Relaxed structures: Fm-3m Ag(100) on Pa-3 ZnSe2(100)

5 cells of Ag(100) on 1 of ZnSe2(100), with [031] along [010]; the film is strained by −2.7% and −2.7% in the plane and +3.6% along its normal. The learned potential PET-MAD placed the film on the substrate, for up to three pairs of terminations. DFT then relaxed up to 6 Å on each side of the interface, with the rest of the substrate held and the rest of the film rigid, and the same atoms of each slab alone.

The interface (Ag30Se32Zn16), relaxed in r2SCAN+rVV10:
78
Lattice="6.2798 0 0 0 6.2798 0 0 0 50.4" pbc="T T F"
Se 5.584 0.822 6.943
Se 3.84 3.956 6.94
Zn 3.36 0.041 7.905
Zn 6.068 3.19 7.91
Se 2.442 2.524 8.229
Se 0.701 5.669 8.231
Se 5.577 2.444 10.22
Se 3.848 5.583 10.22
Zn 3.076 3.109 10.736
Zn 0.075 6.248 10.739
Se 2.453 0.691 11.521
Se 0.694 3.829 11.523
Se 5.596 0.683 13.276
Se 3.823 3.823 13.276
Zn 3.14 0 13.96
Zn 0 3.14 13.96
Se 2.457 2.457 14.643
Se 0.683 5.596 14.643
Se 5.596 2.457 16.416
Se 3.823 5.596 16.416
Zn 0 0 17.1
Zn 3.14 3.14 17.1
Se 2.457 0.683 17.783
Se 0.683 3.823 17.783
Se 5.596 0.683 19.556
Se 3.823 3.823 19.556
Zn 3.14 0 20.239
Zn 0 3.14 20.239
Se 2.457 2.457 20.923
Se 0.683 5.596 20.923
Se 5.596 2.457 22.696
Se 3.823 5.596 22.696
Zn 0 0 23.379
Zn 3.14 3.14 23.379
Se 2.457 0.683 24.063
Se 0.683 3.823 24.063
Se 5.575 0.705 25.786
Se 3.844 3.846 25.784
Zn 6.207 3.14 26.69
Zn 3.214 6.279 26.685
Se 2.487 2.503 27.157
Se 0.642 5.644 27.169
Se 5.957 2.651 29.122
Zn 3.708 3.445 29.143
Se 3.449 5.815 29.112
Zn 5.718 0.278 29.21
Se 0.598 5.479 31.118
Se 2.59 2.533 31.186
Ag 0.349 3.305 32.725
Ag 2.88 4.589 32.819
Ag 1.611 0.794 32.929
Ag 4.234 2.035 33.01
Ag 5.294 5.818 33.023
Ag 3.482 0.148 35.048
Ag 6.034 1.446 35.04
Ag 2.232 2.686 35.022
Ag 4.762 3.929 35.033
Ag 0.997 5.184 35.031
Ag 4.131 2.048 37.148
Ag 0.362 3.313 37.149
Ag 2.876 4.556 37.15
Ag 5.385 5.822 37.149
Ag 1.618 0.797 37.15
Ag 3.503 0.168 39.256
Ag 6.015 1.423 39.256
Ag 2.247 2.679 39.256
Ag 4.759 3.936 39.256
Ag 0.992 5.191 39.256
Ag 1.613 0.79 41.376
Ag 4.125 2.046 41.376
Ag 0.357 3.302 41.376
Ag 2.869 4.558 41.376
Ag 5.381 5.814 41.376
Ag 3.496 0.163 43.465
Ag 6.007 1.419 43.465
Ag 2.24 2.675 43.465
Ag 4.752 3.931 43.465
Ag 0.984 5.187 43.465

The strained slab of Fm-3m Ag(100) alone (Ag30), relaxed in r2SCAN+rVV10:
30
Lattice="6.2798 0 0 0 6.2798 0 0 0 24" pbc="T T F"
Ag 1.615 0.793 6.733
Ag 4.127 2.049 6.733
Ag 0.359 3.305 6.733
Ag 2.871 4.561 6.733
Ag 5.383 5.817 6.733
Ag 3.5 0.165 8.822
Ag 6.012 1.421 8.822
Ag 2.244 2.677 8.822
Ag 4.756 3.933 8.822
Ag 0.988 5.189 8.822
Ag 1.619 0.793 10.942
Ag 4.131 2.05 10.942
Ag 0.363 3.305 10.942
Ag 2.875 4.561 10.942
Ag 5.387 5.817 10.942
Ag 3.505 0.167 13.057
Ag 6.017 1.423 13.057
Ag 2.249 2.679 13.057
Ag 4.761 3.935 13.057
Ag 0.994 5.191 13.057
Ag 1.615 0.789 15.178
Ag 4.127 2.045 15.178
Ag 0.359 3.301 15.178
Ag 2.871 4.557 15.178
Ag 5.383 5.813 15.178
Ag 3.498 0.162 17.267
Ag 6.009 1.418 17.267
Ag 2.242 2.674 17.267
Ag 4.754 3.93 17.267
Ag 0.986 5.186 17.267
